Relaxed structures from a DFT study of interstitial H near the interface of nitrided SiO2 on the polar faces of 4H-SiC

They can include metastable forms and reference structures, such as a clean host or a free molecule. Learned potentials proposed many of the starting structures, and made any amorphous part.

A periodic cell (C83H4N13O62Si122, net moment 1 μB), relaxed in r2SCAN:
284
Lattice="11.0972 0 0 -0.4268 11.089 0 -0.4669 -0.38 26.8402" pbc="T T T"
C 7.986 0.691 0.548
C 2.027 2.054 0.707
C 3.292 7.282 0.701
C 0.211 7.942 0.691
C 10.126 2.934 0.792
C 6.339 6.512 0.76
N 5.005 1.376 0.917
C 1.215 5.052 0.861
N 8.372 8.783 0.885
N 5.402 9.558 0.86
N 2.449 10.243 0.936
N 10.543 10.965 0.895
N 7.091 3.602 0.961
N 4.191 4.282 0.967
N 9.253 5.818 0.997
Si 9.728 1.134 1.315
Si 5.027 7.85 1.29
Si 1.996 8.544 1.337
Si 10.046 9.282 1.299
Si 7.097 10.002 1.261
Si 1.576 0.317 1.367
Si 6.682 1.895 1.361
Si 3.758 2.583 1.365
Si 0.761 3.328 1.424
Si 8.775 4.127 1.436
Si 5.843 4.772 1.438
Si 2.942 5.511 1.432
Si 8.052 7.073 1.406
Si 4.142 10.754 1.369
Si -0.156 6.243 1.474
C 1.579 0.376 3.249
C 9.682 1.129 3.215
C 6.708 1.855 3.246
C 4.993 7.77 3.203
C 1.993 8.494 3.231
C 10.126 9.233 3.209
C 7.129 10.026 3.187
C 3.711 2.588 3.257
C 0.745 3.329 3.29
C 8.831 4.084 3.299
C 5.856 4.825 3.301
C 2.881 5.56 3.296
C -0.12 6.284 3.321
C 7.977 7.052 3.277
C 4.143 10.73 3.252
Si 8.841 10.481 3.847
Si 6.276 0.138 3.873
Si 3.288 0.866 3.888
Si 0.3 1.597 3.884
Si 8.407 2.35 3.882
Si 5.426 3.087 3.899
Si 2.455 3.825 3.912
Si 10.545 4.559 3.92
Si 7.558 5.325 3.919
Si 4.584 6.058 3.905
Si 1.59 6.784 3.903
Si 9.688 7.534 3.904
Si 6.703 8.293 3.861
Si 3.709 9.005 3.863
Si 0.722 9.737 3.872
C 6.28 0.135 5.78
C 3.294 0.872 5.787
C 0.304 1.606 5.778
C 8.416 2.348 5.782
C 5.435 3.091 5.79
C 2.45 3.832 5.798
C 10.552 4.566 5.802
C 7.56 5.322 5.803
C 4.583 6.061 5.795
C 1.591 6.788 5.798
C 9.691 7.534 5.793
C 6.699 8.28 5.771
C 3.715 9.001 5.774
C 0.731 9.734 5.773
C 8.841 10.478 5.755
Si 1.584 0.369 6.395
Si 9.694 1.108 6.391
Si 6.711 1.858 6.411
Si 3.73 2.599 6.409
Si 0.739 3.333 6.406
Si 8.836 4.082 6.403
Si 5.854 4.822 6.419
Si 2.878 5.561 6.414
Si -0.125 6.302 6.408
Si 7.981 7.048 6.415
Si 4.998 7.782 6.414
Si 2.011 8.511 6.417
Si 10.12 9.257 6.408
Si 7.132 9.996 6.402
Si 4.144 10.728 6.408
C 1.585 0.367 8.281
C 9.69 1.107 8.276
C 6.707 1.864 8.306
C 3.732 2.605 8.293
C 0.737 3.339 8.293
C 8.829 4.09 8.282
C 5.848 4.823 8.313
C 2.878 5.564 8.299
C -0.132 6.31 8.29
C 7.981 7.046 8.314
C 4.993 7.779 8.313
C 2.006 8.513 8.322
C 10.12 9.261 8.307
C 7.128 9.995 8.302
C 4.14 10.728 8.311
Si -0.117 -0.103 8.932
Si 7.986 0.63 8.931
Si 4.998 1.368 8.935
Si 2.033 2.083 8.888
Si 10.095 2.84 8.868
Si 7.131 3.595 8.933
Si 4.144 4.329 8.948
Si 1.164 5.097 8.894
Si 9.268 5.807 8.932
Si 6.272 6.549 8.944
Si 0.293 8.024 8.95
Si 8.412 8.774 8.937
Si 5.42 9.497 8.944
Si 3.288 7.283 8.957
Si 2.429 10.237 8.95
C 10.087 2.842 10.723
C -0.112 -0.091 10.844
C 7.986 0.637 10.832
C 4.991 1.371 10.836
C 2.041 2.075 10.754
C 7.136 3.603 10.834
C 1.164 5.112 10.763
C 9.271 5.807 10.841
C 6.273 6.551 10.848
C 8.412 8.783 10.837
C 4.144 4.334 10.866
C 3.278 7.277 10.871
C 0.279 8.024 10.865
C 5.411 9.489 10.852
C 2.42 10.233 10.867
Si 0.731 3.341 11.163
Si 9.706 1.151 11.436
Si 6.699 1.877 11.437
Si 8.865 4.069 11.439
Si 7.989 7.053 11.44
Si 1.59 0.402 11.501
Si 3.7 2.602 11.464
Si 5.864 4.827 11.48
Si 2.841 5.549 11.498
Si -0.12 6.284 11.494
Si 4.983 7.759 11.496
Si 1.982 8.502 11.492
Si 10.117 9.285 11.473
Si 7.117 10.004 11.451
Si 4.135 10.732 11.46
C 0.735 3.335 12.892
C 9.722 1.178 13.342
C 6.681 1.889 13.315
C 7.997 7.065 13.313
C 7.11 10.014 13.346
C 3.685 2.616 13.381
C 8.901 4.059 13.366
C 5.903 4.837 13.407
C 2.824 5.513 13.449
C 4.965 7.73 13.431
C 1.963 8.499 13.389
C 10.109 9.319 13.392
C 4.132 10.718 13.358
C 1.588 0.426 13.498
C -0.128 6.263 13.463
Si 6.25 0.161 13.932
Si 0.355 1.843 13.914
Si 8.405 2.368 13.918
Si 2.214 3.744 13.909
Si -0.375 4.391 13.911
Si 7.663 5.338 13.929
Si 3.681 8.994 13.938
Si 8.805 10.56 13.941
Si 3.327 0.892 14.003
Si 5.417 3.13 13.983
Si 9.675 7.593 13.961
Si 6.697 8.27 13.978
Si 4.552 5.971 14.065
Si 1.568 6.749 14.093
Si 0.708 9.763 14.073
C 0.731 3.305 15.214
H 6.714 8.268 15.462
O 3.625 0.966 15.645
O 8.379 2.201 15.571
O 7.957 5.459 15.554
O 3.483 8.972 15.571
O 8.554 10.739 15.592
N 6.295 0.401 15.691
O 4.567 5.69 15.723
N 9.502 7.794 15.686
N 5.37 3.095 15.76
N 0.714 9.467 15.838
N 1.636 6.839 15.891
Si 7.915 0.757 16.16
Si 5.051 1.455 16.276
H 0.712 3.283 16.304
Si 2.12 8.49 16.302
Si 8.999 6.329 16.431
Si 5.023 4.488 16.724
O 10.371 5.466 16.729
Si -0.639 8.804 16.712
Si 0.613 6.299 17.191
O 6.155 5.113 17.727
O 7.896 0.875 17.76
O 8.247 6.758 17.774
O 0.014 7.721 17.754
O 2.554 8.543 17.843
O 4.917 1.498 17.915
O 3.941 3.931 17.865
O 9.724 9.72 17.865
Si 6.905 6.298 18.518
O 1.175 5.697 18.619
O 5.976 7.617 18.698
O 0.413 0.632 18.804
Si 4.043 2.59 18.76
Si 7.685 0.31 19.221
O 2.592 2.039 19.158
Si 10.075 10.516 19.217
Si 2.491 8.881 19.399
O 6.134 10.264 19.355
O 2.178 10.464 19.552
Si 1.779 0.758 19.67
O 9.115 -0.005 19.823
H 6.441 2.163 19.842
Si 5.569 8.758 19.76
O 7.455 5.746 19.934
Si 0.7 6.402 20.037
O 3.986 8.745 19.991
O 7.332 1.775 20.091
O 10.151 6.236 20.128
O 1.451 7.862 20.122
O 4.885 2.743 20.171
O -0.376 9.815 20.56
Si 8.827 5.544 20.767
O 8.964 3.892 20.904
O 1.347 0.89 21.237
O 6.24 8.37 21.166
Si 7.973 2.758 21.448
O 1.191 5.661 21.394
Si 5.133 2.62 21.796
Si 0.201 10.645 21.862
O 6.575 3.378 21.952
O 7.595 10.37 22.108
O 5.467 1.088 22.184
O 8.562 6.144 22.225
O 8.673 1.747 22.447
Si 6.6 9.162 22.515
O 3.921 3.15 22.67
O 10.507 -0.051 22.819
O 1.278 9.878 22.79
Si 8.955 0.234 23.016
Si 1.27 5.794 23.005
O 5.308 9.802 23.227
O 2.316 6.937 23.444
O 1.807 4.38 23.546
Si 7.729 6.594 23.523
O 7.337 8.15 23.484
Si 5.281 0.221 23.558
O 6.404 5.678 23.659
O -0.13 6.122 23.722
O 3.712 0.224 23.824
Si 3.153 3.658 24.024
Si 2.043 10.346 24.157
O 8.554 -0.059 24.555
O 4.587 7.292 24.619
O 4.212 4.644 24.731
O 6.129 0.856 24.789
Si 5.291 5.844 24.82
O 8.632 6.511 24.829
Si 2.997 7.517 24.787
O 2.614 9.063 24.921
O 2.64 2.503 25.02
O 1.506 0.118 25.105
Si 10.126 6.03 25.115
O -0.056 2.131 25.186
O 8.293 2.317 25.306
O 9.981 4.439 25.43
Si 7.595 0.837 25.543
Si 1.418 1.636 25.684
Si 9.741 2.885 25.825
O 2.555 6.692 26.11
O -0.278 7.131 26.113
O 6.105 5.866 26.198
H 0.796 4.68 26.611

A periodic cell (C83H4N13O62Si122, charge -1), relaxed in r2SCAN:
284
Lattice="11.0972 0 0 -0.4268 11.089 0 -0.4669 -0.38 26.8402" pbc="T T T"
C 7.979 0.699 0.553
C 2.027 2.067 0.696
C 6.34 6.518 0.748
C 3.281 7.295 0.691
C 0.202 7.947 0.671
C 10.124 2.942 0.786
N 4.999 1.378 0.922
C 1.207 5.061 0.852
N 8.368 8.787 0.887
N 5.4 9.568 0.866
N 2.444 10.251 0.937
N 10.538 10.973 0.892
N 7.087 3.607 0.97
N 4.187 4.286 0.969
N 9.241 5.826 1.007
Si 1.572 0.33 1.343
Si 9.722 1.138 1.301
Si 6.676 1.901 1.347
Si 5.023 7.854 1.272
Si 1.987 8.553 1.326
Si 10.041 9.29 1.284
Si 7.098 10.01 1.252
Si 3.751 2.59 1.354
Si 0.758 3.333 1.41
Si 8.771 4.135 1.422
Si 5.836 4.779 1.426
Si 2.938 5.518 1.415
Si 8.042 7.078 1.404
Si 4.133 10.759 1.354
Si -0.166 6.251 1.454
C 1.571 0.38 3.239
C 9.678 1.134 3.208
C 6.702 1.856 3.24
C 4.987 7.772 3.193
C 1.984 8.498 3.224
C 10.12 9.238 3.203
C 7.122 10.027 3.184
C 4.135 10.733 3.244
C 3.706 2.592 3.253
C 0.739 3.334 3.282
C 8.824 4.087 3.293
C 5.849 4.829 3.295
C 2.874 5.564 3.286
C -0.126 6.287 3.308
C 7.974 7.057 3.278
Si 8.831 10.486 3.839
Si 6.269 0.139 3.874
Si 3.279 0.869 3.884
Si 0.293 1.605 3.876
Si 8.4 2.352 3.884
Si 5.419 3.09 3.893
Si 2.446 3.829 3.905
Si 10.54 4.56 3.914
Si 7.55 5.327 3.916
Si 4.575 6.062 3.898
Si 1.583 6.786 3.901
Si 9.684 7.538 3.9
Si 6.692 8.296 3.857
Si 3.703 9.005 3.857
Si 0.715 9.74 3.865
C 8.828 10.477 5.748
C 6.267 0.135 5.776
C 3.281 0.871 5.78
C 0.292 1.606 5.77
C 8.404 2.348 5.778
C 5.423 3.091 5.783
C 2.439 3.832 5.79
C 10.54 4.567 5.795
C 7.549 5.321 5.798
C 4.571 6.06 5.787
C 1.579 6.788 5.792
C 9.681 7.534 5.788
C 6.686 8.279 5.766
C 3.703 9.001 5.767
C 0.719 9.735 5.765
Si 1.572 0.368 6.392
Si 9.682 1.107 6.388
Si 6.698 1.857 6.41
Si 3.718 2.598 6.405
Si 0.727 3.333 6.402
Si 8.825 4.081 6.402
Si 5.843 4.821 6.417
Si 2.867 5.56 6.411
Si -0.136 6.301 6.406
Si 7.97 7.047 6.414
Si 4.985 7.78 6.413
Si 1.999 8.51 6.415
Si 10.109 9.256 6.405
Si 7.12 9.996 6.4
Si 4.132 10.726 6.406
C 1.573 0.362 8.272
C 9.68 1.101 8.267
C 6.697 1.859 8.299
C 3.722 2.6 8.284
C 0.726 3.335 8.283
C 8.818 4.085 8.275
C 5.838 4.818 8.306
C 2.868 5.559 8.29
C -0.142 6.305 8.284
C 7.972 7.041 8.307
C 4.983 7.773 8.305
C 1.996 8.507 8.315
C 10.109 9.256 8.299
C 7.117 9.99 8.294
C 4.13 10.723 8.302
Si -0.128 -0.109 8.931
Si 7.976 0.625 8.931
Si 4.987 1.363 8.934
Si 2.023 2.076 8.883
Si 10.084 2.834 8.865
Si 7.121 3.589 8.934
Si 4.134 4.324 8.947
Si 1.154 5.092 8.892
Si 9.258 5.801 8.934
Si 6.262 6.542 8.944
Si 8.402 8.768 8.938
Si 5.41 9.49 8.943
Si 2.419 10.232 8.949
Si 3.278 7.275 8.956
Si 0.281 8.018 8.95
C 2.03 2.065 10.742
C 10.075 2.83 10.714
C -0.123 -0.102 10.834
C 7.977 0.627 10.826
C 4.98 1.361 10.825
C 7.127 3.592 10.827
C 1.155 5.104 10.754
C 9.261 5.796 10.835
C 6.265 6.538 10.84
C 8.402 8.774 10.83
C 5.403 9.477 10.842
C 4.136 4.324 10.856
C 3.269 7.266 10.863
C 0.266 8.014 10.858
C 2.411 10.225 10.857
Si 0.72 3.331 11.157
Si 9.696 1.138 11.441
Si 6.688 1.865 11.442
Si 8.854 4.057 11.444
Si 7.98 7.043 11.444
Si 1.575 0.39 11.499
Si 3.69 2.594 11.461
Si 5.855 4.815 11.487
Si 2.836 5.536 11.502
Si -0.132 6.273 11.499
Si 4.976 7.745 11.5
Si 1.972 8.492 11.489
Si 10.103 9.277 11.482
Si 7.108 9.994 11.459
Si 4.128 10.721 11.459
C 0.721 3.326 12.881
C 9.71 1.165 13.337
C 6.669 1.873 13.303
C 7.987 7.054 13.306
C 7.095 10.002 13.341
C 4.123 10.705 13.34
C 3.671 2.6 13.363
C 8.889 4.039 13.359
C 5.896 4.819 13.401
C 2.818 5.498 13.446
C 4.957 7.714 13.422
C 1.954 8.483 13.368
C 10.094 9.31 13.388
C 1.574 0.412 13.479
C -0.139 6.251 13.455
Si 0.342 1.833 13.902
Si 8.386 2.345 13.94
Si 2.2 3.728 13.899
Si -0.389 4.378 13.911
Si 7.659 5.324 13.934
Si 3.671 8.98 13.927
Si 6.24 0.152 13.955
Si 3.315 0.875 13.998
Si 5.405 3.107 13.99
Si 9.663 7.585 13.978
Si 6.687 8.26 13.982
Si 8.782 10.553 13.966
Si 4.551 5.95 14.083
Si 1.558 6.737 14.101
Si 0.699 9.743 14.07
C 0.72 3.29 15.202
O 7.98 5.453 15.536
H 6.7 8.254 15.461
O 3.474 8.956 15.545
O 3.598 0.936 15.62
O 8.354 2.173 15.568
O 8.523 10.74 15.591
N 6.269 0.391 15.687
N 5.331 3.058 15.737
O 4.585 5.658 15.723
N 9.493 7.792 15.688
N 0.717 9.449 15.811
N 1.631 6.824 15.873
Si 7.885 0.744 16.25
Si 5.016 1.425 16.3
H 0.702 3.263 16.291
Si 2.119 8.476 16.301
Si 8.981 6.336 16.458
Si 5.027 4.437 16.741
O 10.365 5.473 16.727
Si 10.455 8.816 16.721
Si 0.613 6.296 17.2
O 6.242 4.954 17.678
O 0.025 7.723 17.735
O 7.848 0.908 17.803
O 3.911 3.928 17.843
O 8.175 6.763 17.759
O 2.572 8.509 17.819
O 9.756 9.746 17.826
O 4.822 1.492 17.903
O 1.199 5.712 18.612
Si 6.915 6.134 18.558
Si 3.997 2.594 18.789
O 5.823 7.27 18.844
O 0.272 0.665 18.866
O 6.397 9.885 18.874
O 2.508 2.038 19.079
Si 9.942 10.509 19.248
Si 7.513 0.416 19.352
Si 2.552 8.925 19.369
O 2.113 10.479 19.44
Si 1.7 0.765 19.628
Si 5.655 8.699 19.619
O 8.947 -0.268 19.84
O 7.609 5.557 19.888
O 4.053 8.843 19.916
H 6.222 0.626 20.01
O 8.032 1.987 20.026
Si 0.76 6.446 20.036
O 1.533 7.885 20.111
O 4.711 2.847 20.211
O 10.224 6.324 20.154
O -0.383 9.797 20.545
Si 8.924 5.594 20.828
O 6.267 8.444 21.117
O 1.363 0.865 21.228
O 9.189 4.059 21.269
Si 8.161 2.785 21.378
O 1.268 5.683 21.381
Si 5.255 2.675 21.726
Si 0.18 10.633 21.832
O 6.696 3.385 21.864
O 8.529 6.454 22.134
O 5.478 1.141 22.194
O 7.505 10.5 22.212
Si 6.539 9.241 22.468
O 8.735 1.864 22.617
O 4.107 3.215 22.742
O 10.497 -0.075 22.81
O 1.264 9.883 22.793
Si 8.966 0.326 23.032
Si 1.331 5.79 22.983
O 5.193 9.813 23.162
Si 5.26 0.251 23.512
O 1.893 4.389 23.528
Si 7.707 6.737 23.468
O 2.352 6.95 23.457
O 7.224 8.261 23.532
O 6.419 5.757 23.65
O -0.08 6.094 23.711
O 3.694 0.277 23.846
Si 3.25 3.682 24.016
Si 2.035 10.377 24.133
O 8.647 -0.001 24.616
O 4.597 7.338 24.728
O 6.13 0.802 24.794
O 4.231 4.702 24.812
Si 5.325 5.889 24.823
O 8.655 6.599 24.755
Si 3.001 7.557 24.794
O 2.595 9.097 24.933
O 2.674 2.554 25.042
O 1.501 0.153 25.105
Si 10.119 6.059 25.056
O -0.045 2.201 25.198
O 8.242 2.361 25.369
Si 7.594 0.845 25.512
O 9.929 4.486 25.453
Si 1.437 1.679 25.646
Si 9.715 2.917 25.798
O 2.512 6.731 26.117
O -0.29 7.137 26.104
O 6.168 5.884 26.203
H 0.781 4.689 26.602

A periodic cell (C83H4N13O62Si122, charge -1), relaxed in r2SCAN:
284
Lattice="11.0972 0 0 -0.4268 11.089 0 -0.4669 -0.38 26.8402" pbc="T T T"
C 7.988 0.709 0.538
C 2.035 2.069 0.7
C 6.347 6.522 0.746
C 3.287 7.295 0.69
C 0.21 7.949 0.668
C 10.133 2.944 0.785
N 5.006 1.381 0.926
C 1.218 5.063 0.859
N 8.375 8.79 0.887
N 5.407 9.572 0.866
N 2.451 10.254 0.939
N 10.545 10.975 0.893
N 7.095 3.611 0.969
N 4.194 4.288 0.975
N 9.248 5.828 1.01
Si 7.106 10.016 1.243
Si 1.579 0.333 1.343
Si 9.728 1.141 1.295
Si 6.684 1.904 1.342
Si 5.029 7.857 1.268
Si 1.994 8.555 1.325
Si 10.048 9.292 1.282
Si 3.758 2.592 1.356
Si 0.766 3.335 1.412
Si 8.78 4.137 1.42
Si 5.844 4.782 1.425
Si 2.946 5.52 1.419
Si 8.049 7.081 1.401
Si 4.14 10.762 1.355
Si -0.158 6.253 1.452
C 1.578 0.383 3.241
C 9.684 1.137 3.207
C 6.709 1.859 3.239
C 4.993 7.775 3.193
C 1.991 8.5 3.226
C 10.126 9.241 3.204
C 7.128 10.031 3.181
C 4.141 10.736 3.247
C 3.712 2.594 3.257
C 0.746 3.336 3.285
C 8.831 4.089 3.293
C 5.856 4.832 3.297
C 2.882 5.567 3.291
C -0.119 6.291 3.31
C 7.98 7.061 3.279
Si 8.837 10.49 3.838
Si 6.276 0.143 3.872
Si 3.286 0.872 3.885
Si 0.299 1.607 3.877
Si 8.407 2.354 3.883
Si 5.426 3.092 3.893
Si 2.452 3.831 3.907
Si 10.547 4.563 3.914
Si 7.557 5.33 3.916
Si 4.583 6.065 3.899
Si 1.589 6.789 3.902
Si 9.69 7.541 3.899
Si 6.698 8.3 3.854
Si 3.709 9.008 3.857
Si 0.721 9.743 3.865
C 8.833 10.48 5.75
C 6.273 0.138 5.778
C 3.287 0.874 5.783
C 0.297 1.608 5.773
C 8.409 2.351 5.78
C 5.429 3.094 5.785
C 2.444 3.835 5.794
C 10.546 4.57 5.797
C 7.555 5.324 5.8
C 4.577 6.063 5.79
C 1.584 6.791 5.795
C 9.686 7.537 5.79
C 6.692 8.283 5.767
C 3.708 9.004 5.769
C 0.724 9.738 5.768
Si 1.577 0.371 6.394
Si 9.687 1.11 6.389
Si 6.704 1.86 6.412
Si 3.724 2.601 6.407
Si 0.732 3.336 6.404
Si 8.83 4.084 6.403
Si 5.849 4.824 6.418
Si 2.872 5.563 6.412
Si -0.131 6.304 6.407
Si 7.976 7.05 6.414
Si 4.991 7.784 6.413
Si 2.004 8.514 6.417
Si 10.114 9.259 6.406
Si 7.125 9.999 6.401
Si 4.138 10.729 6.407
C 1.578 0.365 8.277
C 9.684 1.104 8.271
C 6.701 1.862 8.304
C 3.727 2.603 8.288
C 0.73 3.337 8.288
C 8.823 4.088 8.278
C 5.843 4.82 8.309
C 2.872 5.562 8.293
C -0.138 6.307 8.287
C 7.976 7.044 8.31
C 4.987 7.777 8.308
C 2 8.511 8.318
C 10.113 9.26 8.303
C 7.122 9.994 8.298
C 4.134 10.726 8.307
Si -0.123 -0.106 8.934
Si 7.981 0.628 8.934
Si 4.992 1.365 8.938
Si 2.028 2.079 8.887
Si 10.088 2.837 8.869
Si 7.126 3.592 8.937
Si 4.138 4.327 8.949
Si 1.158 5.095 8.893
Si 9.262 5.803 8.935
Si 6.266 6.546 8.945
Si 8.406 8.771 8.939
Si 5.414 9.494 8.945
Si 3.282 7.279 8.957
Si 0.285 8.021 8.952
Si 2.423 10.235 8.952
C 2.035 2.068 10.749
C 10.078 2.833 10.72
C -0.119 -0.099 10.841
C 7.98 0.631 10.832
C 4.985 1.364 10.834
C 7.13 3.595 10.833
C 1.158 5.106 10.757
C 9.264 5.798 10.839
C 6.266 6.542 10.842
C 8.405 8.777 10.834
C 5.405 9.482 10.847
C 4.139 4.327 10.859
C 3.271 7.269 10.866
C 0.27 8.016 10.862
C 2.414 10.228 10.864
Si 0.724 3.333 11.161
Si 9.7 1.141 11.447
Si 6.692 1.87 11.448
Si 8.857 4.059 11.45
Si 7.981 7.045 11.445
Si 1.58 0.393 11.505
Si 3.696 2.598 11.467
Si 5.857 4.819 11.487
Si 2.838 5.54 11.502
Si -0.129 6.275 11.499
Si 4.977 7.749 11.502
Si 1.975 8.495 11.494
Si 10.107 9.279 11.484
Si 7.111 9.997 11.461
Si 4.131 10.724 11.466
C 0.724 3.328 12.886
C 9.714 1.167 13.347
C 6.674 1.878 13.315
C 7.987 7.054 13.307
C 7.098 10.005 13.346
C 3.677 2.607 13.373
C 8.891 4.042 13.371
C 5.896 4.825 13.4
C 2.818 5.502 13.446
C 4.957 7.72 13.425
C 1.954 8.485 13.377
C 10.097 9.31 13.392
C 4.125 10.708 13.352
C 1.579 0.414 13.492
C -0.137 6.251 13.455
Si 0.348 1.836 13.909
Si 2.204 3.732 13.903
Si -0.384 4.381 13.917
Si 7.654 5.327 13.938
Si 3.669 8.982 13.939
Si 6.242 0.156 13.957
Si 3.321 0.883 14.01
Si 8.392 2.348 13.953
Si 5.412 3.118 14
Si 9.663 7.582 13.974
Si 6.688 8.261 13.982
Si 8.788 10.551 13.963
Si 4.55 5.957 14.079
Si 1.558 6.736 14.104
Si 0.701 9.743 14.079
C 0.726 3.294 15.208
O 7.948 5.453 15.547
H 6.7 8.256 15.462
O 3.615 0.959 15.632
O 8.366 2.169 15.59
O 3.465 8.952 15.56
O 8.529 10.731 15.594
N 6.275 0.396 15.694
O 4.577 5.673 15.718
N 9.481 7.782 15.681
N 5.361 3.084 15.752
N 0.709 9.44 15.823
N 1.624 6.812 15.879
Si 7.892 0.733 16.24
Si 5.033 1.45 16.309
H 0.711 3.267 16.297
Si 2.111 8.461 16.316
Si 8.968 6.327 16.457
O 10.351 5.46 16.707
Si 10.443 8.794 16.715
Si 5.022 4.47 16.753
Si 0.597 6.275 17.201
O 6.174 5.068 17.73
O 0.016 7.707 17.729
O 7.84 0.818 17.812
O 3.895 3.925 17.821
O 8.191 6.769 17.768
O 2.567 8.482 17.837
O 9.707 9.694 17.832
O 4.865 1.506 17.916
O 1.153 5.682 18.619
Si 6.922 6.212 18.603
O 0.3 0.611 18.785
Si 3.971 2.592 18.769
O 5.931 7.462 18.862
O 2.482 1.997 18.962
Si 9.976 10.486 19.222
Si 7.532 0.317 19.339
O 6.088 10.122 19.284
Si 2.474 8.875 19.393
O 2.118 10.45 19.448
Si 1.705 0.745 19.584
O 8.993 -0.194 19.81
Si 5.538 8.7 19.831
H 9.006 2.658 19.942
O 7.576 5.613 19.932
O 3.938 8.711 20.021
Si 0.695 6.399 20.052
O 1.427 7.862 20.105
O 4.567 2.838 20.226
O 10.174 6.294 20.192
O 7.086 1.511 20.27
O -0.389 9.805 20.542
Si 8.859 5.638 20.947
O 1.344 0.882 21.173
Si 8.132 2.737 21.152
O 6.134 8.369 21.294
O 1.266 5.648 21.375
O 9.028 4.19 21.574
Si 5.268 2.649 21.679
O 6.674 3.411 21.718
Si 0.174 10.662 21.825
O 8.479 6.69 22.124
O 5.416 1.117 22.203
O 7.567 10.341 22.166
O 8.663 1.782 22.421
Si 6.518 9.214 22.605
O 10.492 -0.053 22.801
O 4.155 3.212 22.754
O 1.269 9.921 22.778
Si 8.932 0.306 22.947
Si 1.338 5.758 22.976
O 5.219 9.87 23.292
O 2.356 6.925 23.445
O 1.909 4.364 23.521
Si 7.695 6.761 23.512
Si 5.234 0.308 23.564
O 6.427 5.745 23.654
O -0.068 6.086 23.704
O 7.155 8.258 23.715
O 3.673 0.283 23.905
Si 3.275 3.666 24.008
Si 2.017 10.374 24.147
O 8.573 0.023 24.537
O 4.588 7.327 24.723
O 6.095 0.913 24.828
O 4.23 4.698 24.827
Si 5.326 5.88 24.819
O 8.669 6.563 24.766
Si 2.992 7.538 24.786
O 2.561 9.072 24.92
O 2.687 2.545 25.044
O 1.48 0.14 25.126
Si 10.143 6.053 25.055
O -0.03 2.2 25.198
O 8.271 2.382 25.346
Si 7.587 0.886 25.484
O 9.976 4.49 25.479
Si 1.448 1.676 25.648
Si 9.738 2.923 25.795
O 2.51 6.721 26.119
O -0.278 7.145 26.1
O 6.172 5.891 26.201
H 0.795 4.69 26.609
